Relaxed point defects in In2TiO5 (Pnma)

Each is one defect in a periodic cell, named by the atoms that it adds and removes. Nearby atoms may have rearranged, and its site needn't be the most stable one. Unless it was free, the lattice is the bulk crystal's, which may come from another functional.

Mn in place of one In atom (In31MnO80Ti16, charge +4), loosely relaxed in r2SCAN:
128
Lattice="7.2769 -7.0006 0 7.2769 7.0006 0 0 0 14.9539" pbc="T T T"
O 6.195 -2.626 0.048
O 6.165 0.91 0.063
O 6.165 4.306 0.065
O 11.485 -0.912 0.607
O 4.093 2.64 0.608
O 11.525 2.6 0.607
O 4.301 -0.903 0.768
Ti 11.691 0.851 1.145
In 8.02 -6.153 1.198
Ti 4.44 -2.655 1.199
In 8.02 -2.619 1.22
Ti 11.734 -2.621 1.181
Ti 4.467 0.853 1.171
In 8.03 4.358 1.248
In 8.008 0.88 1.252
O 9.998 -2.621 2.185
O 2.722 0.862 2.22
O 10.016 0.876 2.213
O 10.012 4.353 2.23
O 7.762 -4.384 2.544
O 7.75 -0.873 2.606
O 7.75 2.629 2.631
O 7.752 6.117 2.594
O 5.445 -2.656 2.712
O 5.439 0.905 2.707
O 12.723 0.871 2.65
O 5.42 4.385 2.701
In 9.689 -4.395 3.526
In 9.678 -0.87 3.544
In 2.391 -0.857 3.569
In 9.659 2.624 3.589
In 6.078 -4.377 3.871
In 6.056 -0.875 3.869
In 13.347 -0.849 3.885
In 6.066 2.636 3.898
O 9.13 -2.637 4.785
O 11.381 -0.863 4.801
O 4.103 -0.835 4.814
O 1.755 0.916 4.826
O 9.053 0.857 4.819
O 4.107 2.615 4.798
O 11.375 2.643 4.824
O 9.1 4.401 4.828
O 6.341 -6.082 5.276
O 6.391 -2.617 5.264
O 6.373 0.871 5.267
O 6.373 4.406 5.262
In 4.286 -2.58 6.107
In 11.58 -2.63 6.108
In 11.553 0.899 6.107
In 4.379 0.893 6.179
Ti 8.131 -2.622 6.279
Ti 8.026 0.874 6.334
Ti 8.061 4.421 6.326
Ti 8.059 -6.07 6.352
O 7.811 2.653 6.836
O 7.772 6.185 6.821
O 7.709 -4.299 6.908
O 7.76 -0.926 6.888
O 9.843 -2.635 7.445
O 9.804 0.911 7.388
O 4.854 2.699 7.44
O 9.8 4.455 7.44
O 4.745 -4.28 7.524
O 4.844 -0.937 7.498
O 12.016 -0.846 7.467
O 2.587 0.926 7.452
O 6.729 0.902 8.184
O 6.795 -6.097 8.256
O 6.931 4.462 8.333
Ti 6.316 -4.353 8.528
Ti 13.576 -0.842 8.524
Ti 6.487 -0.87 8.622
Ti 6.49 2.667 8.619
In 10.144 -0.824 8.701
In 10.079 2.669 8.697
O 7.08 -2.686 8.837
In 3.032 -0.84 8.755
In 3.145 2.607 8.779
O 8.213 -0.633 9.684
O 8.136 2.668 9.763
O 0.851 -0.474 10.039
O 10.45 0.945 10.049
O 8.089 -4.884 10.129
O 3.116 -2.579 10.103
O 5.429 -0.852 10.134
O 12.637 -0.934 10.094
O 5.299 2.644 10.06
O 5.503 -4.413 10.176
O 10.247 -2.728 10.166
O 3.072 0.833 10.151
In 8.298 -2.413 10.862
Mn 1.164 0.851 11.149
In 8.528 0.969 11.095
In 8.502 4.397 11.113
In 12.124 0.855 11.314
In 4.864 -2.645 11.352
In 4.834 0.859 11.37
In 4.797 4.371 11.376
O 6.943 -6.219 12.094
O 1.876 -0.772 12.193
O 9.116 -0.822 12.208
O 6.851 -2.68 12.292
O 6.783 0.896 12.318
O 1.996 1.787 12.285
O 9.165 2.682 12.285
O 6.775 4.373 12.306
O 4.598 -4.418 12.699
O 4.563 -0.908 12.717
O 11.85 -0.841 12.682
O 4.514 2.602 12.695
In 6.478 -4.356 13.746
In 6.531 -0.861 13.712
Ti 10.064 -0.868 13.749
In 6.581 2.608 13.683
In 6.476 6.05 13.74
Ti 2.843 -0.885 13.77
Ti 10.138 2.624 13.835
Ti 2.968 2.545 13.92
O 10.322 -2.649 14.088
O 3.149 -2.608 14.293
O 10.389 0.864 14.271
O 3.187 0.774 14.422
O 8.422 -4.422 14.74
O 1.106 -0.917 14.822
O 8.395 -0.865 14.867
O 13.462 0.843 14.918
O 8.431 2.621 14.897

Mn in place of one In atom (In31MnO80Ti16, charge +2, atomic moments summing to 2 μB), loosely relaxed in r2SCAN:
128
Lattice="7.2769 -7.0006 0 7.2769 7.0006 0 0 0 14.9539" pbc="T T T"
O 6.163 -2.604 0.058
O 6.15 0.869 0.072
O 6.174 4.364 0.064
O 4.121 -0.885 0.633
O 11.474 -0.883 0.638
O 11.462 2.642 0.645
O 4.157 2.64 0.679
Ti 11.672 0.879 1.139
In 7.987 -6.112 1.237
Ti 4.447 -2.625 1.166
In 8.009 -2.616 1.248
Ti 11.716 -2.623 1.179
Ti 4.432 0.882 1.161
In 8.018 4.36 1.238
In 7.995 0.874 1.265
O 9.993 -2.612 2.223
O 2.7 0.873 2.214
O 10.003 0.877 2.222
O 9.992 4.369 2.215
O 7.733 -4.364 2.611
O 7.732 -0.876 2.636
O 12.714 0.88 2.643
O 7.733 2.621 2.631
O 7.737 6.121 2.578
O 5.407 -2.616 2.703
O 5.402 0.866 2.699
O 5.414 4.368 2.704
In 9.672 -4.379 3.574
In 2.394 -0.871 3.571
In 9.664 -0.876 3.593
In 9.665 2.624 3.593
In 6.026 -4.379 3.878
In 6.042 -0.875 3.915
In 13.306 -0.872 3.861
In 6.04 2.617 3.907
O 9.068 -2.636 4.815
O 11.373 -0.867 4.838
O 1.768 0.873 4.792
O 9.026 0.873 4.787
O 4.094 2.623 4.847
O 9.069 4.381 4.801
O 4.092 -0.875 4.851
O 11.37 2.608 4.863
O 13.636 0.868 5.238
O 6.351 -2.657 5.281
O 6.345 0.871 5.271
O 6.357 4.402 5.266
In 4.316 -2.615 6.196
In 11.604 -2.629 6.194
In 4.364 0.869 6.217
In 11.652 0.855 6.23
Ti 8.041 -6.134 6.309
Ti 8.071 -2.639 6.337
Ti 8.07 0.869 6.336
Ti 8.059 4.38 6.319
O 7.763 -0.893 6.807
O 7.77 2.63 6.81
O 7.825 -4.392 6.883
O 7.87 6.13 6.865
O 2.55 0.885 7.447
O 9.801 0.87 7.406
O 9.789 4.373 7.444
O 9.792 -2.649 7.45
O 12.02 -0.919 7.538
O 4.785 2.638 7.534
O 4.743 -4.339 7.558
O 4.771 -0.902 7.558
O 6.63 -6.148 8.045
O 6.793 0.869 8.216
O 6.894 -2.663 8.331
O 6.856 4.403 8.282
Ti 6.425 -4.41 8.571
Ti 6.467 -0.883 8.648
Ti 6.467 2.625 8.637
In 2.864 -0.851 8.74
In 10.176 -0.889 8.75
In 2.931 2.596 8.742
In 10.13 2.629 8.73
Ti 6.441 6.136 8.653
O 8.203 -0.878 9.735
O 8.179 2.631 9.732
O 8.132 -4.713 9.901
O 0.871 -0.65 9.868
O 10.386 -2.707 10.133
O 3.126 -2.574 10.131
O 12.681 -0.914 10.146
O 10.457 0.892 10.089
O 5.503 -4.357 10.158
O 5.465 -0.853 10.179
O 3.046 0.889 10.206
O 5.44 2.609 10.158
In 8.477 4.406 11.04
In 8.49 -2.655 11.07
Mn 1.277 0.885 11.129
In 8.51 0.873 11.06
In 12.177 0.867 11.335
In 4.866 -2.62 11.371
In 4.85 0.883 11.385
In 4.859 4.365 11.38
O 6.957 -6.116 12.124
O 9.132 -4.627 12.205
O 1.921 -0.505 12.186
O 9.14 2.644 12.244
O 6.826 -2.64 12.323
O 9.147 -0.887 12.254
O 6.808 0.875 12.337
O 6.838 4.413 12.326
O 4.59 -4.406 12.701
O 4.55 -0.875 12.723
O 11.863 -0.845 12.709
O 4.56 2.634 12.729
In 6.543 -4.368 13.691
In 6.564 -0.866 13.704
In 6.553 2.619 13.707
In 6.505 6.115 13.718
Ti 10.108 -0.872 13.791
Ti 2.896 -0.832 13.835
Ti 2.838 2.602 13.785
Ti 10.112 2.621 13.775
O 3.082 -2.612 14.186
O 10.368 -2.639 14.201
O 3.164 0.898 14.34
O 10.398 0.877 14.277
O 1.128 -0.866 14.802
O 8.398 -4.366 14.853
O 8.408 -0.865 14.893
O 13.449 0.882 14.937
O 8.404 2.613 14.886

Mn in place of one In atom (In31MnO80Ti16, atomic moments summing to 3.9 μB), loosely relaxed in r2SCAN:
128
Lattice="7.2769 -7.0006 0 7.2769 7.0006 0 0 0 14.9539" pbc="T T T"
O 6.17 -2.627 0.055
O 6.165 0.875 0.07
O 6.17 4.378 0.054
O 4.172 -0.877 0.672
O 11.455 -0.877 0.659
O 4.174 2.628 0.674
O 11.452 2.63 0.657
Ti 11.708 0.876 1.131
Ti 4.446 -2.623 1.152
In 8.012 -2.619 1.247
Ti 11.723 -2.626 1.152
Ti 4.431 0.875 1.164
In 8.022 0.876 1.245
In 8.012 4.37 1.246
In 7.988 -6.125 1.254
O 9.995 -2.621 2.219
O 2.705 0.875 2.22
O 10.011 0.876 2.22
O 9.995 4.371 2.218
O 7.735 -4.371 2.621
O 7.732 -0.87 2.622
O 12.725 0.876 2.649
O 7.731 2.62 2.62
O 7.736 6.121 2.618
O 5.415 -2.619 2.691
O 5.396 0.874 2.705
O 5.415 4.369 2.691
In 9.676 -4.372 3.581
In 2.398 -0.879 3.581
In 9.67 -0.874 3.583
In 9.67 2.623 3.583
In 6.026 -4.374 3.882
In 6.036 -0.873 3.907
In 13.304 -0.877 3.88
In 6.036 2.621 3.905
O 9.045 -2.624 4.783
O 11.371 -0.862 4.844
O 1.788 0.875 4.796
O 9.022 0.874 4.771
O 11.37 2.61 4.844
O 9.045 4.372 4.782
O 4.09 -0.886 4.859
O 4.092 2.635 4.859
O 13.643 0.874 5.233
O 6.349 -2.641 5.254
O 6.335 0.874 5.26
O 6.349 4.39 5.252
In 4.361 -2.633 6.237
In 11.639 -2.619 6.239
In 4.352 0.874 6.232
Ti 8.054 -6.127 6.313
Ti 8.068 -2.626 6.322
Ti 8.078 0.874 6.327
In 11.67 0.874 6.254
Ti 8.067 4.374 6.321
O 7.834 -4.38 6.833
O 7.773 -0.878 6.793
O 7.773 2.626 6.793
O 7.833 6.128 6.831
O 9.779 -2.62 7.427
O 9.783 0.875 7.412
O 9.779 4.368 7.425
O 4.744 -4.365 7.537
O 12.019 -0.886 7.536
O 2.521 0.873 7.454
O 4.737 -0.875 7.556
O 4.735 2.621 7.557
O 6.668 -6.127 8.094
O 6.743 -2.63 8.171
O 6.75 0.874 8.163
O 6.735 4.377 8.162
Ti 6.466 -0.874 8.639
Ti 6.465 2.623 8.638
Ti 6.518 -4.386 8.663
In 2.867 -0.87 8.743
In 10.196 -0.879 8.741
In 2.865 2.617 8.743
In 10.196 2.629 8.741
Ti 6.52 6.133 8.662
O 8.175 -4.432 9.746
O 8.189 -0.882 9.708
O 0.898 -0.831 9.736
O 8.188 2.632 9.706
O 3.167 -2.603 10.115
O 10.443 -2.648 10.114
O 10.46 0.876 10.101
O 5.467 -4.354 10.156
O 12.745 -0.897 10.155
O 5.461 -0.841 10.169
O 3.024 0.875 10.245
O 5.462 2.593 10.17
In 8.514 -2.649 11.057
In 8.517 0.875 11.056
In 8.514 4.4 11.055
Mn 1.318 0.877 11.155
In 12.208 0.875 11.331
In 4.879 -2.621 11.37
In 4.853 0.877 11.394
In 4.879 4.372 11.37
O 6.964 -6.124 12.196
O 9.13 -4.447 12.245
O 9.169 -0.883 12.243
O 1.851 -0.79 12.238
O 9.168 2.635 12.243
O 6.827 -2.618 12.32
O 6.822 0.875 12.333
O 6.829 4.371 12.32
O 4.605 -4.407 12.72
O 4.562 -0.881 12.728
O 11.882 -0.843 12.72
O 4.564 2.633 12.729
In 6.593 -4.376 13.665
In 6.548 -0.872 13.706
In 6.55 2.623 13.706
In 6.59 6.127 13.667
Ti 2.836 -0.861 13.78
Ti 10.137 -0.873 13.781
Ti 2.838 2.617 13.782
Ti 10.138 2.626 13.78
O 3.114 -2.619 14.237
O 10.394 -2.628 14.244
O 3.135 0.876 14.276
O 10.386 0.876 14.28
O 8.408 -4.375 14.886
O 1.13 -0.874 14.884
O 8.408 -0.873 14.88
O 13.451 0.877 14.947
O 8.408 2.624 14.879

Mn in place of one In atom (In31MnO80Ti16, charge -2, atomic moments summing to 4 μB), loosely relaxed in r2SCAN:
128
Lattice="7.2769 -7.0006 0 7.2769 7.0006 0 0 0 14.9539" pbc="T T T"
O 6.157 -2.639 0.058
O 6.158 0.875 0.064
O 13.428 0.875 0.062
O 6.157 4.389 0.058
O 4.18 -0.878 0.692
O 11.421 -0.875 0.676
O 4.179 2.628 0.691
O 11.423 2.624 0.678
Ti 4.441 -2.626 1.149
Ti 11.718 -2.625 1.149
Ti 11.708 0.874 1.144
In 8.007 -2.627 1.245
Ti 4.43 0.875 1.158
In 8.007 0.876 1.249
In 8.007 4.376 1.245
In 7.996 -6.126 1.257
O 9.988 -2.626 2.221
O 2.709 0.875 2.222
O 9.989 0.874 2.223
O 9.989 4.374 2.222
O 7.727 -4.374 2.625
O 7.727 -0.876 2.622
O 7.726 2.627 2.622
O 7.727 6.124 2.626
O 5.402 -2.626 2.697
O 5.398 0.875 2.704
O 12.683 0.874 2.686
O 5.401 4.375 2.697
In 9.675 -4.372 3.575
In 2.398 -0.88 3.575
In 9.672 -0.875 3.578
In 9.672 2.623 3.578
In 6.026 -4.374 3.893
In 6.035 -0.874 3.904
In 13.302 -0.877 3.893
In 6.036 2.623 3.904
O 9.041 -2.625 4.778
O 1.771 0.875 4.773
O 9.022 0.874 4.769
O 9.042 4.374 4.779
O 4.088 -0.884 4.857
O 11.365 -0.868 4.852
O 4.089 2.632 4.857
O 11.366 2.616 4.851
O 13.637 0.875 5.237
O 6.35 -2.631 5.25
O 6.341 0.875 5.26
O 6.35 4.383 5.251
In 4.37 -2.63 6.242
In 11.646 -2.62 6.241
In 4.36 0.876 6.227
Ti 8.067 -6.125 6.307
Ti 8.075 -2.628 6.323
Ti 8.085 0.875 6.327
In 11.676 0.875 6.259
Ti 8.075 4.378 6.323
O 7.815 -4.38 6.805
O 7.788 -0.877 6.786
O 7.787 2.627 6.786
O 7.814 6.13 6.806
O 9.784 -2.634 7.419
O 2.513 0.875 7.407
O 9.787 0.874 7.412
O 9.784 4.384 7.42
O 4.746 -4.363 7.538
O 12.025 -0.887 7.539
O 4.752 -0.865 7.552
O 4.752 2.618 7.551
O 6.68 -6.125 8.102
O 6.731 -2.625 8.134
O 6.735 4.376 8.138
O 6.765 0.875 8.163
Ti 6.481 -0.879 8.632
Ti 6.481 2.629 8.631
Ti 6.537 -4.38 8.669
In 10.212 -0.882 8.742
In 10.211 2.633 8.742
Ti 6.536 6.132 8.669
In 2.897 -0.85 8.755
In 2.897 2.602 8.754
O 8.187 -4.361 9.689
O 8.211 -0.882 9.692
O 8.211 2.632 9.692
O 8.187 6.116 9.692
O 3.184 -2.611 10.108
O 10.462 -2.637 10.108
O 3.166 0.877 10.118
O 10.472 0.876 10.109
O 5.488 -4.357 10.164
O 5.518 -0.876 10.176
O 12.764 -0.892 10.164
O 5.519 2.627 10.176
In 8.521 0.875 11.048
In 8.521 -2.641 11.053
Mn 1.281 0.874 11.111
In 8.519 4.392 11.052
In 4.879 -2.623 11.378
In 4.858 0.876 11.366
In 12.199 0.876 11.364
In 4.879 4.373 11.377
O 9.149 -0.877 12.25
O 6.843 -6.127 12.318
O 9.136 -4.384 12.255
O 6.827 -2.62 12.325
O 1.86 -0.871 12.256
O 6.819 0.875 12.319
O 9.149 2.629 12.25
O 6.826 4.369 12.325
O 4.567 -4.374 12.731
O 4.565 -0.877 12.728
O 11.845 -0.876 12.731
O 4.565 2.628 12.728
In 6.578 -4.393 13.667
In 6.545 -0.875 13.698
In 6.546 2.625 13.698
In 6.578 6.143 13.668
Ti 2.827 -0.868 13.77
Ti 10.127 -0.88 13.785
Ti 2.827 2.616 13.769
Ti 10.126 2.63 13.785
O 3.109 -2.621 14.271
O 10.385 -2.63 14.267
O 3.133 0.875 14.287
O 10.383 0.875 14.269
O 8.398 -4.382 14.892
O 1.121 -0.87 14.893
O 8.393 -0.876 14.883
O 8.394 2.625 14.883

Mn in place of one In atom (In31MnO80Ti16, charge -1, atomic moments summing to 4.8 μB), loosely relaxed in r2SCAN:
128
Lattice="7.2769 -7.0006 0 7.2769 7.0006 0 0 0 14.9539" pbc="T T T"
O 6.16 -2.639 0.057
O 6.16 0.875 0.063
O 13.431 0.875 0.065
O 6.16 4.388 0.057
O 4.182 -0.879 0.688
O 11.429 -0.874 0.676
O 4.182 2.628 0.689
O 11.428 2.624 0.676
Ti 11.717 -2.625 1.15
Ti 11.708 0.875 1.147
Ti 4.441 -2.627 1.151
In 8.009 -2.627 1.246
Ti 4.429 0.874 1.156
In 8.009 0.875 1.246
In 8.009 4.376 1.245
In 7.998 -6.125 1.257
O 9.988 -2.626 2.224
O 2.708 0.875 2.224
O 9.987 0.875 2.225
O 9.988 4.374 2.224
O 7.725 -4.374 2.625
O 7.725 -0.875 2.622
O 7.726 2.625 2.622
O 7.726 6.123 2.626
O 5.406 -2.625 2.696
O 5.399 0.875 2.703
O 12.685 0.875 2.688
O 5.405 4.374 2.696
In 9.669 -4.372 3.579
In 2.395 -0.879 3.579
In 9.667 -0.875 3.581
In 9.668 2.624 3.582
In 6.024 -4.374 3.892
In 6.031 -0.874 3.902
In 13.298 -0.878 3.892
In 6.031 2.623 3.902
O 9.041 -2.625 4.777
O 1.771 0.874 4.774
O 9.025 0.875 4.771
O 9.042 4.374 4.778
O 4.087 -0.883 4.857
O 11.363 -0.869 4.85
O 4.086 2.632 4.856
O 11.365 2.618 4.85
O 6.349 -2.63 5.248
O 13.634 0.874 5.237
O 6.351 4.381 5.246
O 6.341 0.875 5.255
In 4.374 -2.63 6.244
In 11.653 -2.621 6.243
In 4.361 0.876 6.227
Ti 8.066 -6.126 6.309
Ti 8.076 -2.627 6.324
Ti 8.084 0.875 6.329
In 11.673 0.875 6.257
Ti 8.076 4.378 6.324
O 7.816 -4.379 6.804
O 7.792 -0.877 6.788
O 7.793 2.627 6.79
O 7.816 6.129 6.805
O 9.788 -2.633 7.419
O 2.514 0.875 7.407
O 9.789 0.875 7.415
O 9.787 4.384 7.42
O 4.746 -4.366 7.535
O 4.749 -0.865 7.548
O 12.023 -0.884 7.535
O 4.747 2.615 7.548
O 6.686 -6.125 8.103
O 6.724 -2.624 8.128
O 6.722 4.375 8.126
O 6.759 0.876 8.156
Ti 6.482 -0.878 8.631
Ti 6.483 2.629 8.631
Ti 6.54 -4.38 8.668
In 10.214 -0.881 8.741
In 10.213 2.631 8.74
Ti 6.541 6.13 8.669
In 2.898 -0.85 8.754
In 2.896 2.601 8.753
O 8.19 -4.353 9.688
O 8.212 -0.88 9.692
O 8.212 2.632 9.692
O 8.19 6.105 9.689
O 3.185 -2.615 10.108
O 10.462 -2.635 10.107
O 3.168 0.876 10.118
O 10.471 0.876 10.11
O 5.487 -4.36 10.162
O 5.517 -0.876 10.174
O 12.764 -0.89 10.162
O 5.519 2.628 10.175
In 8.522 -2.64 11.055
Mn 1.285 0.875 11.119
In 8.521 0.875 11.05
In 8.521 4.391 11.056
In 4.884 -2.623 11.372
In 4.862 0.876 11.363
In 12.203 0.875 11.359
In 4.883 4.374 11.372
O 6.842 -6.126 12.324
O 9.136 -4.375 12.257
O 6.826 -2.62 12.327
O 1.86 -0.875 12.256
O 9.145 -0.876 12.252
O 6.819 0.875 12.319
O 9.144 2.627 12.252
O 6.825 4.371 12.327
O 4.568 -4.374 12.728
O 4.566 -0.879 12.727
O 11.844 -0.876 12.728
O 4.566 2.63 12.727
In 6.578 -4.394 13.671
In 6.545 -0.875 13.698
In 6.546 2.624 13.697
In 6.575 6.144 13.671
Ti 2.828 -0.868 13.771
Ti 10.128 -0.879 13.785
Ti 2.828 2.619 13.771
Ti 10.129 2.629 13.785
O 3.103 -2.622 14.273
O 10.382 -2.628 14.274
O 3.127 0.875 14.287
O 10.379 0.875 14.278
O 8.397 -4.38 14.896
O 1.119 -0.869 14.896
O 8.39 -0.876 14.886
O 8.391 2.626 14.886

Mn in place of one In atom (In31MnO80Ti16, charge +1, atomic moments summing to 2.9 μB), loosely relaxed in r2SCAN:
128
Lattice="7.2769 -7.0006 0 7.2769 7.0006 0 0 0 14.9539" pbc="T T T"
O 6.166 -2.626 0.055
O 6.155 0.87 0.074
O 6.168 4.376 0.056
O 11.444 -0.886 0.65
O 11.435 2.639 0.646
O 4.144 -0.889 0.657
O 4.161 2.632 0.672
Ti 11.679 0.876 1.129
In 7.984 -6.126 1.25
Ti 4.448 -2.625 1.165
In 8.012 -2.623 1.244
Ti 11.722 -2.627 1.164
Ti 4.431 0.872 1.162
In 8.014 4.372 1.242
In 8.003 0.873 1.257
O 9.991 -2.622 2.22
O 2.701 0.874 2.219
O 9.999 0.875 2.221
O 9.991 4.369 2.221
O 7.73 -4.37 2.609
O 7.729 -0.876 2.63
O 12.708 0.877 2.642
O 7.728 2.623 2.628
O 7.731 6.119 2.609
O 5.411 -2.618 2.7
O 5.397 0.869 2.706
O 5.408 4.367 2.702
In 9.671 -4.378 3.576
In 2.393 -0.874 3.578
In 9.664 -0.876 3.587
In 9.662 2.623 3.589
In 6.026 -4.379 3.878
In 6.041 -0.873 3.916
In 13.299 -0.873 3.872
In 6.037 2.62 3.909
O 9.058 -2.63 4.802
O 11.368 -0.864 4.847
O 1.769 0.875 4.792
O 9.023 0.872 4.787
O 11.368 2.609 4.848
O 9.061 4.377 4.803
O 4.09 -0.877 4.857
O 4.091 2.627 4.855
O 13.635 0.87 5.236
O 6.348 -2.652 5.271
O 6.342 0.877 5.271
O 6.351 4.401 5.27
In 4.33 -2.627 6.209
In 11.613 -2.626 6.213
In 4.367 0.876 6.229
In 11.659 0.873 6.244
Ti 8.042 -6.126 6.309
Ti 8.07 -2.633 6.331
Ti 8.077 0.874 6.341
Ti 8.062 4.382 6.327
O 7.752 -0.885 6.802
O 7.765 2.633 6.807
O 7.834 -4.384 6.858
O 7.853 6.135 6.863
O 9.785 -2.629 7.443
O 2.545 0.878 7.444
O 9.796 0.873 7.415
O 9.786 4.377 7.443
O 4.748 -4.344 7.543
O 12.023 -0.906 7.542
O 4.768 -0.895 7.558
O 4.767 2.642 7.556
O 6.636 -6.128 8.062
O 6.784 0.876 8.212
O 6.858 -2.656 8.297
O 6.84 4.406 8.272
Ti 6.448 -4.399 8.647
Ti 6.469 -0.879 8.647
Ti 6.471 2.629 8.648
In 2.873 -0.855 8.733
In 2.879 2.603 8.739
In 10.175 2.634 8.749
Ti 6.456 6.149 8.652
In 10.184 -0.883 8.753
O 8.2 -0.882 9.727
O 8.194 2.639 9.727
O 8.166 -4.619 9.841
O 0.885 -0.637 9.841
O 10.406 -2.687 10.129
O 3.13 -2.562 10.129
O 10.453 0.879 10.099
O 5.433 -4.345 10.155
O 5.468 -0.851 10.178
O 12.704 -0.907 10.151
O 3.052 0.873 10.218
O 5.462 2.603 10.175
In 8.487 -2.671 11.045
Mn 1.316 0.875 11.098
In 8.512 0.874 11.06
In 8.496 4.422 11.057
In 12.184 0.875 11.335
In 4.864 -2.618 11.378
In 4.862 0.875 11.392
In 4.864 4.367 11.378
O 6.95 -6.125 12.146
O 9.143 -4.643 12.198
O 9.148 -0.902 12.247
O 1.868 -0.605 12.2
O 9.148 2.644 12.244
O 6.833 -2.648 12.321
O 6.82 0.875 12.341
O 6.834 4.396 12.322
O 4.592 -4.403 12.715
O 4.562 -0.878 12.73
O 11.868 -0.849 12.715
O 4.561 2.628 12.73
In 6.561 -4.385 13.676
In 6.555 -0.874 13.706
In 6.552 2.621 13.71
In 6.558 6.134 13.678
Ti 10.118 -0.88 13.779
Ti 2.845 -0.837 13.786
Ti 2.841 2.588 13.781
Ti 10.118 2.625 13.778
O 3.073 -2.604 14.183
O 10.367 -2.649 14.199
O 3.163 0.879 14.325
O 10.384 0.872 14.269
O 8.404 -4.381 14.853
O 1.127 -0.866 14.854
O 8.403 -0.875 14.888
O 13.441 0.877 14.945
O 8.402 2.619 14.887

Mn in place of one In atom (In31MnO80Ti16, charge +3, atomic moments summing to 1.2 μB), loosely relaxed in r2SCAN:
128
Lattice="7.2769 -7.0006 0 7.2769 7.0006 0 0 0 14.9539" pbc="T T T"
O 6.201 -2.67 0.03
O 6.158 4.345 0.048
O 6.173 0.928 0.069
O 11.441 -0.903 0.618
O 4.106 2.647 0.627
O 11.478 2.604 0.622
O 4.377 -0.902 0.819
Ti 11.699 0.856 1.13
In 7.994 -6.158 1.215
Ti 4.446 -2.659 1.198
In 8.004 -2.616 1.221
Ti 11.75 -2.606 1.171
Ti 4.47 0.854 1.177
In 8.023 0.888 1.238
In 8.026 4.373 1.233
O 9.989 -2.626 2.183
O 2.719 0.859 2.217
O 10.01 0.877 2.216
O 10.012 4.366 2.225
O 7.758 -4.387 2.543
O 7.737 -0.869 2.607
O 12.727 0.861 2.644
O 7.743 2.639 2.626
O 7.746 6.115 2.607
O 5.454 -2.67 2.714
O 5.426 0.921 2.729
O 5.412 4.388 2.704
In 9.694 -4.39 3.524
In 9.671 -0.871 3.543
In 2.397 -0.861 3.571
In 9.656 2.627 3.58
In 6.067 -4.387 3.868
In 6.039 -0.873 3.868
In 13.334 -0.859 3.894
In 6.059 2.637 3.906
O 9.104 -2.643 4.777
O 11.369 -0.868 4.811
O 4.098 -0.845 4.832
O 1.751 0.917 4.805
O 9.048 0.855 4.817
O 4.098 2.617 4.827
O 11.367 2.639 4.818
O 9.082 4.4 4.813
O 6.334 -6.085 5.272
O 6.379 -2.625 5.267
O 6.36 0.866 5.275
O 6.355 4.399 5.268
In 4.305 -2.6 6.134
In 11.578 -2.637 6.139
In 11.546 0.9 6.113
In 4.379 0.892 6.21
Ti 8.058 -6.086 6.329
Ti 8.108 -2.626 6.28
Ti 8.026 0.873 6.338
Ti 8.071 4.403 6.327
O 7.793 2.643 6.809
O 7.764 6.171 6.797
O 7.748 -4.325 6.903
O 7.753 -0.921 6.878
O 9.817 -2.605 7.433
O 2.568 0.894 7.438
O 9.808 0.909 7.4
O 9.802 4.411 7.43
O 4.788 -4.315 7.507
O 4.809 -0.94 7.52
O 12.025 -0.845 7.471
O 4.783 2.692 7.519
O 6.723 0.901 8.163
O 6.811 -6.124 8.29
O 6.927 4.431 8.318
Ti 13.58 -0.881 8.546
Ti 6.351 -4.351 8.604
Ti 6.462 -0.864 8.619
Ti 6.465 2.653 8.642
O 7.025 -2.659 8.719
In 2.955 -0.847 8.744
In 10.144 -0.823 8.719
In 10.155 2.653 8.734
In 2.945 2.615 8.76
O 8.204 -0.683 9.698
O 8.174 2.643 9.742
O 0.879 -0.484 9.876
O 8.191 -4.701 9.975
O 5.372 -4.343 10.134
O 10.298 -2.702 10.145
O 3.098 -2.547 10.105
O 12.634 -0.956 10.094
O 5.431 -0.835 10.143
O 10.473 0.914 10.07
O 5.398 2.639 10.134
O 3.066 0.864 10.191
In 8.333 -2.503 10.871
Mn 1.279 0.866 11.031
In 8.544 0.941 11.098
In 8.484 4.37 11.089
In 12.19 0.868 11.31
In 4.85 -2.616 11.36
In 4.868 0.868 11.371
In 4.789 4.371 11.379
O 6.947 -6.123 12.103
O 1.826 -0.788 12.168
O 9.127 -0.846 12.211
O 9.252 -4.955 12.305
O 6.839 -2.657 12.28
O 6.801 0.898 12.34
O 9.164 2.682 12.284
O 6.77 4.366 12.3
O 4.583 -4.389 12.705
O 4.56 -0.89 12.716
O 11.858 -0.839 12.687
O 4.483 2.589 12.692
In 6.527 -4.395 13.663
Ti 2.802 -0.872 13.722
In 6.522 -0.871 13.724
Ti 10.081 -0.864 13.743
In 6.588 2.624 13.689
In 6.536 6.111 13.66
Ti 10.16 2.642 13.82
Ti 2.967 2.556 13.958
O 10.322 -2.641 14.099
O 3.147 -2.573 14.291
O 10.374 0.877 14.271
O 3.217 0.757 14.42
O 8.428 -4.456 14.743
O 1.106 -0.892 14.834
O 8.386 -0.867 14.867
O 13.444 0.85 14.927
O 8.431 2.644 14.893
